Relaxed structures: P6/mmm YCu5(10-10) on P63mc GaN(10-10)

4 cells of YCu5(10-10) on 5 of GaN(10-10), with [0001] along [2-423]; the film is strained by +2.4% and +0.6% in the plane and −1.2% along its normal. The learned potential PET-MAD placed the film on the substrate, for up to three pairs of terminations. DFT then relaxed up to 6 Å on each side of the interface, with the rest of the substrate held and the rest of the film rigid, and the same atoms of each slab alone.

The interface (60 Cu, 70 Ga, 70 N and 12 Y atoms), relaxed in r2SCAN+rVV10:
212
Lattice="-6.3647 5.1828 0 -3.1824 -10.3655 0 0 0 44.8" pbc="T T F"
N -6.364 -7.141 7.131
N -3.182 -7.141 7.131
N -6.364 -1.958 7.131
N -3.182 -1.958 7.131
N -6.364 3.224 7.131
Ga -6.366 -5.351 7.395
Ga -3.183 -5.351 7.395
Ga -6.366 -0.168 7.395
Ga -3.183 -0.168 7.395
Ga -6.366 5.015 7.395
Ga -4.772 -7.76 7.936
Ga -7.954 -2.578 7.936
Ga -4.772 -2.578 7.936
Ga -1.59 -2.578 7.936
Ga -4.772 2.605 7.936
N -7.957 -4.525 8.01
N -4.774 -4.525 8.01
N -1.592 -4.525 8.01
N -4.774 0.658 8.01
N -1.592 0.658 8.01
N -4.773 -7.143 9.856
Ga -7.957 -5.203 9.91
Ga -4.774 -5.203 9.91
N -7.955 -1.96 9.856
N -4.773 -1.96 9.856
N -1.59 -1.96 9.856
Ga -7.957 -0.02 9.91
Ga -4.774 -0.02 9.91
Ga -1.592 -0.02 9.91
N -4.773 3.223 9.856
N -3.184 -9.719 10.774
Ga -6.364 -7.76 10.764
Ga -3.181 -7.76 10.764
N -6.367 -4.537 10.774
N -3.184 -4.537 10.774
Ga -6.363 -2.577 10.764
Ga -3.181 -2.577 10.764
N -6.367 0.646 10.774
N -3.184 0.646 10.774
Ga -6.364 2.605 10.764
N -6.365 -7.135 12.612
N -3.182 -7.135 12.612
Ga -6.365 -5.183 12.612
Ga -3.182 -5.183 12.612
N -6.365 -1.953 12.612
N -3.182 -1.953 12.612
Ga -6.365 0 12.612
Ga -3.182 0 12.612
Ga 0 0 12.612
N -6.365 3.23 12.612
Ga -4.774 -7.774 13.531
N -7.956 -4.544 13.531
N -4.774 -4.544 13.531
N -1.591 -4.544 13.531
Ga -7.956 -2.592 13.531
Ga -4.774 -2.592 13.531
Ga -1.591 -2.592 13.531
N -4.774 0.639 13.531
N -1.591 0.639 13.531
Ga -4.774 2.591 13.531
N -4.774 -7.135 15.368
Ga -7.956 -5.183 15.368
Ga -4.774 -5.183 15.368
Ga -1.591 -5.183 15.368
N -7.956 -1.953 15.368
N -4.774 -1.953 15.368
N -1.591 -1.953 15.368
Ga -4.774 0 15.368
Ga -1.591 0 15.368
N -4.774 3.23 15.368
N -3.182 -9.727 16.287
Ga -3.182 -7.774 16.287
N -6.365 -4.544 16.287
N -3.182 -4.544 16.287
Ga -6.365 -2.592 16.287
Ga -3.182 -2.592 16.287
N -6.365 0.639 16.287
N -3.182 0.639 16.287
Ga -6.365 2.591 16.287
Ga -3.182 2.591 16.287
N -6.365 -7.135 18.124
N -3.182 -7.135 18.124
Ga -6.365 -5.183 18.124
Ga -3.182 -5.183 18.124
N -6.365 -1.953 18.124
N -3.182 -1.953 18.124
Ga -6.365 0 18.124
Ga -3.182 0 18.124
Ga 0 0 18.124
N -6.365 3.23 18.124
Ga -4.774 -7.774 19.043
N -7.956 -4.544 19.043
N -4.774 -4.544 19.043
N -1.591 -4.544 19.043
Ga -7.956 -2.592 19.043
Ga -4.774 -2.592 19.043
Ga -1.591 -2.592 19.043
N -4.774 0.639 19.043
N -1.591 0.639 19.043
Ga -4.774 2.591 19.043
N -7.962 -1.951 20.848
N -4.787 -7.141 20.905
Ga -7.954 -5.194 20.865
Ga -4.765 -5.188 20.887
Ga -1.614 -5.192 20.857
N -4.762 -1.959 20.894
N -1.614 -1.943 20.868
Ga -4.753 -0.006 20.879
Ga -1.602 0.009 20.887
N -4.74 3.227 20.874
N -6.377 0.648 21.72
Ga -6.364 2.591 21.716
N -3.173 -9.727 21.773
Ga -3.167 -7.779 21.791
N -3.175 -4.552 21.81
N -6.372 -4.54 21.782
Ga -6.385 -2.588 21.767
Ga -3.174 -2.605 21.843
N -3.182 0.643 21.834
Ga -6.367 -7.769 21.879
Ga -6.431 0.024 23.512
N -6.312 3.222 23.497
N -3.12 -7.153 23.596
Ga -9.502 -5.21 23.583
Ga -6.367 -5.109 23.616
N -6.449 -1.927 23.576
Ga -3.167 -5.216 23.656
N -3.159 -1.976 23.706
Ga -3.173 -0.02 23.681
N -6.388 -7.112 23.792
Ga -4.685 -7.749 24.612
N -4.761 -4.543 24.584
Ga -4.892 -2.512 24.558
Ga -1.427 -2.463 24.599
N -4.831 0.521 24.551
N -1.556 0.635 24.591
N -7.969 -4.611 24.682
N -1.573 -4.535 24.654
Ga -7.945 -2.566 24.748
Ga -4.89 2.472 24.662
Y -6.466 -6.101 26.322
Y -3.135 -3.764 26.371
Y -6.21 -0.176 26.369
Cu -3.119 0.4 26.37
Y -3.297 -9.647 26.454
Cu -3.555 -6.735 26.566
Cu -6.066 -3.106 26.621
Cu -6.348 2.943 26.601
Cu -7.965 -2.261 27.793
Cu -1.813 -1.242 27.807
Cu -4.588 1.822 27.826
Cu -4.808 -4.914 28.157
Cu -4.034 -0.6 28.521
Cu -2.397 -5.284 28.631
Cu -7.176 -4.47 28.615
Cu -2.333 1.216 28.567
Cu -7.123 1.848 28.62
Cu -5.605 3.94 28.658
Cu -3.978 -7.154 28.807
Cu -5.552 -2.618 28.811
Cu -6.381 -6.806 29.253
Cu -3.168 -2.955 29.271
Cu -6.386 -0.373 29.295
Cu -3.168 -9.382 29.361
Cu -1.599 -4.243 30.743
Y -7.948 -2.283 30.718
Cu -4.712 -1.566 30.749
Y -1.586 -1.002 30.697
Y -4.782 1.598 30.693
Cu -4.843 -8.171 30.761
Cu -7.938 -5.509 30.752
Y -4.773 -4.88 30.838
Cu -3.184 -9.41 32.152
Cu -6.366 -6.818 32.152
Cu -3.184 -2.931 32.152
Cu -6.366 -0.34 32.152
Cu -3.981 -7.142 32.873
Cu -2.389 -5.198 32.872
Cu -7.163 -4.55 32.873
Cu -5.572 -2.607 32.872
Cu -3.981 -0.663 32.873
Cu -2.389 1.28 32.872
Cu -7.163 1.928 32.873
Cu -5.572 3.872 32.872
Cu -4.776 -4.876 33.57
Cu -7.958 -2.284 33.57
Cu -1.593 -0.989 33.57
Cu -4.776 1.603 33.57
Y -3.189 -9.406 34.999
Y -6.372 -6.815 34.999
Cu -3.184 -6.17 34.983
Cu -6.367 -3.579 34.983
Y -3.189 -2.928 34.999
Y -6.372 -0.336 34.999
Cu -3.184 0.308 34.983
Cu -6.367 2.9 34.983
Cu -4.777 -4.875 36.541
Cu -7.959 -2.284 36.541
Cu -1.594 -0.988 36.541
Cu -4.777 1.603 36.541
Cu -4.015 -7.183 37.019
Cu -2.359 -5.162 37.023
Cu -7.197 -4.592 37.019
Cu -5.542 -2.57 37.023
Cu -4.015 -0.705 37.019
Cu -2.359 1.317 37.023
Cu -7.197 1.887 37.019
Cu -5.542 3.908 37.023
Cu -3.188 -9.412 37.684
Cu -6.37 -6.82 37.684
Cu -3.188 -2.933 37.684
Cu -6.37 -0.342 37.684

The strained slab of P6/mmm YCu5(10-10) alone (60 Cu and 12 Y atoms), relaxed in r2SCAN+rVV10:
72
Lattice="-6.3647 5.1828 0 -3.1824 -10.3655 0 0 0 25.6" pbc="T T F"
Cu -3.177 -6.187 7.233
Cu -6.36 -3.596 7.233
Cu -3.177 0.29 7.233
Cu -6.36 2.881 7.233
Y -3.174 -9.431 7.255
Y -6.358 -6.839 7.254
Y -3.174 -2.952 7.254
Y -6.357 -0.36 7.254
Cu -4.77 -4.893 8.6
Cu -7.952 -2.3 8.601
Cu -1.587 -1.006 8.601
Cu -4.769 1.586 8.601
Cu -3.984 -7.186 9.277
Cu -2.371 -5.19 9.278
Cu -7.167 -4.595 9.278
Cu -5.552 -2.599 9.277
Cu -3.985 -0.707 9.277
Cu -2.37 1.288 9.277
Cu -7.167 1.883 9.277
Cu -5.553 3.88 9.278
Cu -3.177 -9.427 10.028
Cu -6.36 -6.836 10.027
Cu -3.177 -2.948 10.027
Cu -6.36 -0.358 10.028
Cu -4.769 -8.132 11.425
Cu -7.951 -5.541 11.425
Y -4.766 -4.894 11.437
Cu -1.586 -4.245 11.425
Y -7.948 -2.303 11.437
Cu -4.768 -1.654 11.425
Y -1.585 -1.005 11.437
Y -4.768 1.586 11.437
Cu -3.177 -9.427 12.825
Cu -6.359 -6.836 12.825
Cu -3.177 -2.949 12.825
Cu -6.359 -0.357 12.825
Cu -3.974 -7.159 13.546
Cu -2.382 -5.216 13.545
Cu -7.156 -4.568 13.546
Cu -5.565 -2.624 13.545
Cu -3.974 -0.681 13.546
Cu -2.382 1.263 13.545
Cu -7.156 1.911 13.546
Cu -5.565 3.854 13.545
Cu -4.768 -4.893 14.243
Cu -7.951 -2.302 14.243
Cu -1.586 -1.006 14.243
Cu -4.769 1.585 14.243
Y -3.182 -9.423 15.672
Y -6.364 -6.832 15.672
Cu -3.177 -6.187 15.656
Cu -6.359 -3.596 15.656
Y -3.182 -2.945 15.672
Y -6.364 -0.354 15.672
Cu -3.177 0.291 15.656
Cu -6.359 2.882 15.656
Cu -4.77 -4.892 17.214
Cu -7.952 -2.301 17.214
Cu -1.587 -1.005 17.214
Cu -4.77 1.586 17.214
Cu -4.008 -7.201 17.692
Cu -2.352 -5.179 17.696
Cu -7.19 -4.609 17.692
Cu -5.535 -2.588 17.696
Cu -4.008 -0.722 17.692
Cu -2.352 1.299 17.696
Cu -7.19 1.869 17.692
Cu -5.535 3.891 17.696
Cu -3.181 -9.429 18.357
Cu -6.363 -6.838 18.357
Cu -3.181 -2.951 18.357
Cu -6.363 -0.359 18.357

The interface (60 Cu, 70 Ga, 70 N and 12 Y atoms), relaxed in r2SCAN+rVV10:
212
Lattice="-6.3647 5.1828 0 -3.1824 -10.3655 0 0 0 43.2" pbc="T T F"
N -6.364 -7.141 6.546
N -3.182 -7.141 6.546
N -6.364 -1.958 6.546
N -3.182 -1.958 6.546
N -6.364 3.224 6.546
Ga -6.366 -5.351 6.81
Ga -3.183 -5.351 6.81
Ga -6.366 -0.168 6.81
Ga -3.183 -0.168 6.81
Ga -6.366 5.015 6.81
Ga -4.772 -7.76 7.35
N -7.957 -4.525 7.424
N -4.774 -4.525 7.424
N -1.592 -4.525 7.424
Ga -7.954 -2.578 7.35
Ga -4.772 -2.578 7.35
Ga -1.59 -2.578 7.35
N -4.774 0.658 7.424
N -1.592 0.658 7.424
Ga -4.772 2.605 7.35
N -4.773 -7.143 9.271
Ga -7.957 -5.203 9.325
Ga -4.774 -5.203 9.325
N -7.955 -1.96 9.271
N -4.773 -1.96 9.271
N -1.59 -1.96 9.271
Ga -7.957 -0.02 9.325
Ga -4.774 -0.02 9.325
Ga -1.592 -0.02 9.325
N -4.773 3.223 9.271
N -3.184 -9.719 10.188
Ga -6.364 -7.76 10.178
Ga -3.181 -7.76 10.178
N -6.367 -4.537 10.188
N -3.184 -4.537 10.188
Ga -6.363 -2.577 10.178
Ga -3.181 -2.577 10.178
N -6.367 0.646 10.188
N -3.184 0.646 10.188
Ga -6.364 2.605 10.178
N -6.365 -7.135 12.027
N -3.182 -7.135 12.027
Ga -6.365 -5.183 12.027
Ga -3.182 -5.183 12.027
N -6.365 -1.953 12.027
N -3.182 -1.953 12.027
Ga -6.365 0 12.027
Ga -3.182 0 12.027
Ga 0 0 12.027
N -6.365 3.23 12.027
Ga -4.774 -7.774 12.946
N -7.956 -4.544 12.946
N -4.774 -4.544 12.946
N -1.591 -4.544 12.946
Ga -7.956 -2.592 12.946
Ga -4.774 -2.592 12.946
Ga -1.591 -2.592 12.946
N -4.774 0.639 12.946
N -1.591 0.639 12.946
Ga -4.774 2.591 12.946
N -4.774 -7.135 14.783
Ga -7.956 -5.183 14.783
Ga -4.774 -5.183 14.783
Ga -1.591 -5.183 14.783
N -7.956 -1.953 14.783
N -4.774 -1.953 14.783
N -1.591 -1.953 14.783
Ga -4.774 0 14.783
Ga -1.591 0 14.783
N -4.774 3.23 14.783
N -3.182 -9.727 15.702
Ga -3.182 -7.774 15.702
N -6.365 -4.544 15.702
N -3.182 -4.544 15.702
Ga -6.365 -2.592 15.702
Ga -3.182 -2.592 15.702
N -6.365 0.639 15.702
N -3.182 0.639 15.702
Ga -6.365 2.591 15.702
Ga -3.182 2.591 15.702
N -6.365 -7.135 17.539
N -3.182 -7.135 17.539
Ga -6.365 -5.183 17.539
Ga -3.182 -5.183 17.539
N -6.365 -1.953 17.539
N -3.182 -1.953 17.539
Ga -6.365 0 17.539
Ga -3.182 0 17.539
Ga 0 0 17.539
N -6.365 3.23 17.539
Ga -4.774 -7.774 18.458
N -7.956 -4.544 18.458
N -4.774 -4.544 18.458
N -1.591 -4.544 18.458
Ga -7.956 -2.592 18.458
Ga -4.774 -2.592 18.458
Ga -1.591 -2.592 18.458
N -4.774 0.639 18.458
N -1.591 0.639 18.458
Ga -4.774 2.591 18.458
N -4.779 -7.131 20.289
Ga -7.946 -5.189 20.297
Ga -4.772 -5.181 20.29
N -7.949 -1.955 20.294
N -1.585 -1.951 20.295
N -4.766 -1.945 20.295
Ga -7.932 -0.003 20.28
Ga -4.765 0.01 20.297
Ga -1.581 -0.003 20.281
N -4.772 3.223 20.313
N -3.178 -9.735 21.194
Ga -6.354 -7.777 21.225
Ga -3.191 -7.796 21.171
N -6.358 -4.548 21.211
N -3.16 -4.531 21.156
Ga -6.352 -2.608 21.189
Ga -3.175 -2.59 21.2
N -6.358 0.636 21.217
N -3.161 0.639 21.189
Ga -6.373 2.582 21.216
N -3.201 -7.12 22.991
Ga -3.12 -5.176 22.966
N -6.345 -1.953 23.037
Ga -3.131 0.001 23.029
Ga -3.197 -10.333 23.057
N -6.357 -7.096 23.07
Ga -6.35 -5.159 23.086
N -3.172 -1.952 23.058
Ga -6.324 0.001 23.078
N -6.42 3.253 23.079
Ga -7.998 -2.606 23.845
N -4.725 0.694 23.846
N -7.963 -4.52 23.918
N -4.703 -4.55 23.87
N -1.579 0.722 23.939
Ga -4.789 2.607 23.908
Ga -4.765 -7.714 24.03
N -1.565 -4.608 23.971
Ga -1.653 -2.691 24.034
Ga -4.757 -2.623 23.957
Cu -3.912 -5.518 25.427
Cu -3.694 0.867 25.541
Cu -6.602 3.691 25.585
Cu -6.593 -2.565 25.775
Cu -7.687 -0.333 25.79
Cu -8.29 -4.673 25.953
Cu -1.267 0.742 25.983
Cu -2.69 -7.513 26.236
Cu -2.66 -1.261 26.195
Cu -5.863 1.468 26.32
Cu -4.285 3.324 26.287
Cu -5.948 -4.953 26.443
Cu -4.317 -3.164 26.353
Cu -5.101 -7.348 26.694
Cu -1.868 -3.404 26.831
Cu -5.109 -0.882 26.796
Cu -3.499 -8.785 28.179
Cu -6.746 0.316 28.237
Cu -6.69 -6.113 28.349
Y -3.487 -5.446 28.275
Cu -3.483 -2.171 28.339
Y -3.469 1.038 28.317
Y -6.662 3.728 28.269
Y -6.796 -2.857 28.373
Cu -5.055 -7.403 29.699
Cu -1.884 -3.492 29.685
Cu -5.108 -0.922 29.691
Cu -8.284 -4.812 29.77
Cu -2.708 -7.727 30.425
Cu -5.89 -5.136 30.425
Cu -4.299 -3.192 30.425
Cu -2.708 -1.249 30.425
Cu -7.481 -0.601 30.425
Cu -1.116 0.695 30.425
Cu -5.89 1.343 30.425
Cu -4.299 3.286 30.425
Cu -3.502 -5.46 31.146
Cu -6.684 -2.869 31.146
Cu -3.502 1.018 31.146
Cu -6.684 3.609 31.146
Y -5.095 -7.4 32.534
Y -8.277 -4.809 32.534
Cu -5.095 -4.165 32.535
Y -1.913 -3.513 32.534
Cu -8.277 -1.573 32.535
Y -5.095 -0.922 32.534
Cu -1.912 -0.278 32.535
Cu -5.095 2.314 32.535
Cu -3.504 -5.46 33.935
Cu -6.686 -2.869 33.935
Cu -3.504 1.018 33.935
Cu -6.686 3.609 33.935
Cu -2.704 -7.721 34.661
Cu -5.887 -5.13 34.661
Cu -4.309 -3.201 34.665
Cu -2.704 -1.243 34.661
Cu -7.491 -0.609 34.665
Cu -1.126 0.686 34.665
Cu -5.887 1.349 34.661
Cu -4.309 3.278 34.665
Cu -5.092 -7.4 35.365
Cu -8.275 -4.809 35.365
Cu -1.91 -3.513 35.365
Cu -5.092 -0.922 35.365
Cu -3.503 -8.699 36.717
Cu -6.686 -6.107 36.717
Y -3.498 -5.46 36.701
Y -6.681 -2.868 36.701
Cu -3.503 -2.22 36.717
Cu -6.686 0.371 36.717
Y -3.498 1.019 36.701
Y -6.681 3.61 36.701

The strained slab of P6/mmm YCu5(10-10) alone (60 Cu and 12 Y atoms), relaxed in r2SCAN+rVV10:
72
Lattice="-6.3647 5.1828 0 -3.1824 -10.3655 0 0 0 25.6" pbc="T T F"
Cu -3.462 -5.46 7.256
Cu -6.644 -2.869 7.256
Cu -3.462 1.017 7.256
Cu -6.644 3.61 7.256
Cu -2.635 -7.692 7.907
Cu -5.817 -5.101 7.907
Cu -4.289 -3.228 7.907
Cu -2.635 -1.214 7.907
Cu -7.472 -0.636 7.908
Cu -1.107 0.66 7.907
Cu -5.817 1.378 7.907
Cu -4.289 3.251 7.907
Cu -5.053 -7.404 8.348
Cu -8.235 -4.812 8.347
Cu -5.053 -0.925 8.347
Cu -1.871 -3.516 8.35
Cu -3.461 -8.698 9.948
Cu -6.644 -6.107 9.948
Y -3.461 -5.46 9.922
Y -6.643 -2.868 9.922
Cu -3.462 -2.22 9.948
Cu -6.644 0.371 9.948
Y -3.462 1.019 9.922
Y -6.643 3.611 9.922
Cu -5.053 -7.403 11.36
Cu -8.235 -4.81 11.36
Cu -1.871 -3.515 11.359
Cu -5.053 -0.924 11.36
Cu -2.667 -7.726 12.061
Cu -5.849 -5.134 12.061
Cu -4.258 -3.191 12.061
Cu -2.667 -1.247 12.061
Cu -7.44 -0.599 12.061
Cu -1.075 0.696 12.061
Cu -5.849 1.344 12.061
Cu -4.258 3.288 12.061
Cu -3.461 -5.459 12.782
Cu -6.643 -2.868 12.782
Cu -3.461 1.019 12.782
Cu -6.643 3.611 12.782
Y -5.054 -7.399 14.17
Y -8.236 -4.808 14.17
Cu -5.053 -4.163 14.171
Y -1.871 -3.512 14.17
Cu -8.236 -1.572 14.171
Y -5.054 -0.92 14.17
Cu -1.871 -0.276 14.171
Cu -5.053 2.315 14.171
Cu -3.463 -5.459 15.572
Cu -6.645 -2.868 15.572
Cu -3.463 1.019 15.572
Cu -6.645 3.611 15.572
Cu -2.663 -7.72 16.297
Cu -5.845 -5.128 16.297
Cu -4.268 -3.199 16.301
Cu -2.663 -1.241 16.297
Cu -7.45 -0.608 16.301
Cu -1.085 0.688 16.301
Cu -5.846 1.35 16.297
Cu -4.268 3.279 16.301
Cu -5.051 -7.399 17.002
Cu -8.234 -4.807 17.002
Cu -1.869 -3.512 17.002
Cu -5.051 -0.92 17.002
Y -3.457 -5.458 18.337
Y -6.64 -2.867 18.337
Y -3.457 1.02 18.337
Y -6.64 3.612 18.337
Cu -3.462 -8.697 18.353
Cu -6.645 -6.106 18.353
Cu -3.462 -2.219 18.353
Cu -6.645 0.373 18.353
